Relaxed structures: In0.3125Ga0.6875As/AlAs on In0.25Al0.75As(001)

Each layer is strained to the substrate's lattice, and an alloy is one quasirandom cell.

A superlattice of the two layers (Al24As48Ga15In9), relaxed in r2SCAN:
96
Lattice="8.1614 0 0 0 8.1614 0 0 0 34.1078" pbc="T T T"
In 0.029 4.096 0.779
Ga 4.051 4.102 0.786
In 0.035 8.145 0.771
In 4.049 8.149 0.776
As 6.03 4.168 2.222
As 2.129 4.078 2.339
As 6.125 8.072 2.307
As 2.042 0.005 2.426
In 6.109 2.061 3.747
Ga 6.107 6.102 3.711
Ga 2.059 2.057 3.781
Ga 2.057 6.105 3.761
As 4.106 6.118 5.138
As 8.139 6.103 5.117
As 0.085 2.05 5.236
As 4 2.04 5.259
Ga 4.085 4.114 6.566
Ga 8.157 4.112 6.565
Ga 4.085 8.124 6.568
Ga 8.157 8.123 6.567
As 2.042 4.181 7.905
As 2.053 8.058 7.928
As 6.105 0 7.988
As 6.119 4.081 7.965
In 2.06 2.053 9.395
Ga 6.1 2.058 9.39
Ga 2.057 6.104 9.374
Ga 6.104 6.105 9.376
As 0.012 6.119 10.705
As 8.061 2.036 10.826
As 4.068 6.035 10.793
As 4.177 2.137 10.914
In 0.005 4.12 12.357
Ga 4.085 4.127 12.35
In 0.006 8.117 12.361
In 4.081 8.127 12.354
As 6.028 4.203 13.83
As 2.138 4.086 13.875
As 6.122 8.046 13.93
As 2.047 0.004 13.973
Ga 2.066 2.065 15.318
In 6.105 2.069 15.316
Ga 2.063 6.104 15.315
Ga 6.101 6.098 15.359
As 0.012 6.096 16.713
As 3.988 2.046 16.826
As 0.1 2.062 16.783
As 4.069 6.115 16.757
Al 0.025 4.095 18.147
Al 0.024 8.146 18.106
Al 4.059 8.147 18.149
Al 4.058 4.095 18.162
As 6.126 4.081 19.507
As 2.031 8.143 19.539
As 6.132 8.16 19.489
As 2.037 4.099 19.558
Al 2.037 2.036 20.906
Al 6.125 2.037 20.888
Al 2.037 6.125 20.939
Al 6.125 6.124 20.891
As 4.086 2.038 22.28
As 8.157 2.039 22.285
As 4.093 6.123 22.292
As 8.15 6.122 22.298
Al 4.085 0.002 23.671
Al 8.157 0.002 23.672
Al 4.085 4.078 23.671
Al 8.157 4.078 23.672
As 2.039 0 25.048
As 6.122 0.001 25.054
As 2.038 4.08 25.053
As 6.123 4.079 25.059
Al 2.036 2.036 26.436
Al 6.124 2.036 26.437
Al 2.036 6.124 26.437
Al 6.124 6.125 26.437
As 4.082 2.037 27.807
As 8.159 2.03 27.826
As 4.081 6.124 27.812
As 8.16 6.132 27.831
Al 4.083 0.003 29.195
Al 8.157 0.003 29.237
Al 4.083 4.078 29.182
Al 8.156 4.078 29.193
As 2.064 0.009 30.597
As 6.094 0.003 30.616
As 2.044 4.072 30.552
As 6.114 4.078 30.573
Al 2.058 6.101 31.936
Al 2.061 2.062 31.973
Al 6.097 2.061 31.988
Al 6.096 6.101 31.979
As 0.005 2.043 33.296
As 0.018 6.118 33.263
As 4.071 2.14 33.4
As 4.053 6.026 33.364
